Relaxed structures: P63/mmc Mg(0001) on R-3m KYS2(0001)

7 cells of Mg(0001) on 4 of KYS2(0001), with [1-540] along [1-210]; the film is strained by −3.1% and −3.1% in the plane and +1.5% along its normal. The learned potential PET-MAD placed the film on the substrate, for up to three pairs of terminations. DFT then relaxed up to 6 Å on each side of the interface, with the rest of the substrate held and the rest of the film rigid, and the same atoms of each slab alone.

The interface (K12Mg35S24Y12), relaxed in r2SCAN+rVV10:
83
Lattice="-8.0531 0 0 4.0265 -6.9742 0 0 0 50.4" pbc="T T F"
K -2.04 -3.504 7.479
K -4.053 -0.017 7.479
S -0.009 -4.654 9.318
S -2.022 -1.166 9.318
S -4.022 -4.645 9.355
S -6.035 -1.158 9.355
Y -2.035 -5.824 10.843
Y 2.029 -5.805 10.795
Y -4.048 -2.337 10.843
Y 0.015 -2.318 10.795
S 0.015 -6.964 12.308
S -1.999 -3.477 12.308
S 1.997 -3.495 12.31
S -0.016 -0.008 12.31
K -4.027 -4.649 14.44
K 0 -4.649 14.44
K -6.04 -1.162 14.44
K -2.013 -1.162 14.44
S -2.013 -5.812 16.59
S 2.013 -5.812 16.59
S -4.027 -2.325 16.59
S 0 -2.325 16.59
Y -2.013 -3.487 18.076
Y 2.013 -3.487 18.076
Y -4.027 0 18.076
Y 0 0 18.076
S -4.027 -4.649 19.561
S 0 -4.649 19.561
S -6.04 -1.162 19.561
S -2.013 -1.162 19.561
K -2.013 -5.812 21.712
K 2.013 -5.812 21.712
K -4.027 -2.325 21.712
K 0 -2.325 21.712
S -2.026 -3.495 23.85
S -4.04 -0.008 23.849
S -4.013 -6.966 23.852
S -6.026 -3.479 23.852
Y 0.015 -4.64 25.33
Y -1.998 -1.153 25.33
Y -4.047 -4.66 25.374
Y -6.06 -1.172 25.373
S -2.007 -5.806 26.829
S 2.002 -5.817 26.803
S -4.021 -2.318 26.829
S -0.011 -2.329 26.801
K 0.012 -6.964 28.73
K -2 -3.475 28.727
Mg -4.32 -6.209 32.255
Mg 1.428 -4.219 32.271
Mg -6.046 -1.229 32.318
Mg -1.445 -5.213 32.389
Mg -3.751 -3.216 32.367
Mg -0.866 -2.22 32.371
Mg -3.164 -0.232 32.436
Mg -2.635 -6.508 35.02
Mg 0.248 -5.503 35.046
Mg -4.934 -4.521 35.008
Mg -2.057 -3.513 35.046
Mg 0.828 -2.526 35.022
Mg -4.361 -1.524 35.047
Mg -1.469 -0.526 35.043
Mg -4.332 -6.163 37.649
Mg -1.456 -5.167 37.649
Mg 1.42 -4.17 37.649
Mg -3.757 -3.174 37.649
Mg -0.881 -2.178 37.649
Mg -6.058 -1.181 37.649
Mg -3.182 -0.185 37.649
Mg -2.606 -6.497 40.278
Mg 0.271 -5.501 40.278
Mg -4.906 -4.505 40.278
Mg -2.03 -3.509 40.278
Mg 0.846 -2.512 40.278
Mg -4.331 -1.516 40.278
Mg -1.455 -0.52 40.278
Mg -4.333 -6.164 42.932
Mg -1.457 -5.168 42.932
Mg 1.419 -4.172 42.932
Mg -3.757 -3.176 42.932
Mg -0.881 -2.179 42.932
Mg -6.058 -1.183 42.932
Mg -3.182 -0.187 42.932

The strained slab of P63/mmc Mg(0001) alone (Mg35), relaxed in r2SCAN+rVV10:
35
Lattice="-8.0531 0 0 4.0265 -6.9742 0 0 0 24" pbc="T T F"
Mg -4.338 -6.193 6.724
Mg -1.463 -5.199 6.73
Mg 1.415 -4.202 6.719
Mg -3.763 -3.204 6.72
Mg -0.887 -2.209 6.721
Mg -6.064 -1.211 6.726
Mg -3.188 -0.215 6.72
Mg -2.606 -6.527 9.38
Mg 0.269 -5.528 9.375
Mg -4.907 -4.534 9.376
Mg -2.034 -3.537 9.377
Mg 0.845 -2.542 9.378
Mg -4.332 -1.543 9.375
Mg -1.457 -0.547 9.373
Mg -4.336 -6.193 11.997
Mg -1.46 -5.197 11.997
Mg 1.416 -4.2 11.997
Mg -3.761 -3.204 11.997
Mg -0.885 -2.208 11.997
Mg -6.062 -1.211 11.997
Mg -3.186 -0.215 11.997
Mg -2.609 -6.527 14.627
Mg 0.267 -5.531 14.627
Mg -4.91 -4.535 14.627
Mg -2.034 -3.538 14.627
Mg 0.842 -2.542 14.627
Mg -4.335 -1.546 14.627
Mg -1.459 -0.549 14.627
Mg -4.337 -6.194 17.281
Mg -1.46 -5.198 17.281
Mg 1.416 -4.202 17.281
Mg -3.761 -3.205 17.281
Mg -0.885 -2.209 17.281
Mg -6.062 -1.213 17.281
Mg -3.186 -0.217 17.281
